Relaxed structures from a DFT study of gaseous TiCpH2; name: (cyclopentadienyl)dihydridotitanium

They can include metastable forms and fragments. An ion may have rearranged or come apart. Learned potentials proposed many of the starting structures.

The neutral form of TiCpH2 (5 C, 7 H and 1 Ti atoms, doublet), relaxed in ωB97X-D3(BJ):
13
pbc="F F F"
Ti -0.933 -1.055 -0.095
C -0.37 1.195 -0.551
C 0.615 0.357 -1.135
C 1.276 -0.341 -0.089
C 0.698 0.072 1.14
C -0.319 1.02 0.852
H -1.065 1.836 -1.094
H 0.807 0.246 -2.202
H 2.086 -1.061 -0.209
H 0.965 -0.295 2.131
H -0.967 1.504 1.584
H -1.322 -1.948 1.368
H -1.47 -1.531 -1.7

The cation of TiCpH2 (5 C, 7 H and 1 Ti atoms, charge +1, triplet), relaxed in ωB97X-D3(BJ):
13
pbc="F F F"
Ti -1.212 -0.552 -0.126
C -0.138 1.36 -0.702
C 0.716 0.272 -1.048
C 1.09 -0.394 0.15
C 0.466 0.274 1.236
C -0.293 1.359 0.716
H -0.56 2.092 -1.394
H 1.046 0.01 -2.055
H 1.751 -1.259 0.224
H 0.561 0.005 2.29
H -0.858 2.086 1.302
H -1.673 -2.623 -0.33
H -0.896 -2.63 -0.263

The anion of TiCpH2 (5 C, 7 H and 1 Ti atoms, charge -1, triplet), relaxed in ωB97X-D3(BJ):
13
pbc="F F F"
Ti 0.71 1.171 -0.418
C -0.621 -0.72 -0.973
C -1.367 0.041 -0.028
C -0.68 0.002 1.213
C 0.492 -0.774 1.035
C 0.533 -1.225 -0.31
H -0.886 -0.879 -2.019
H -2.293 0.582 -0.232
H -0.985 0.501 2.135
H 1.263 -0.946 1.788
H 1.316 -1.842 -0.755
H 0.097 2.456 -1.646
H 2.421 1.632 0.211
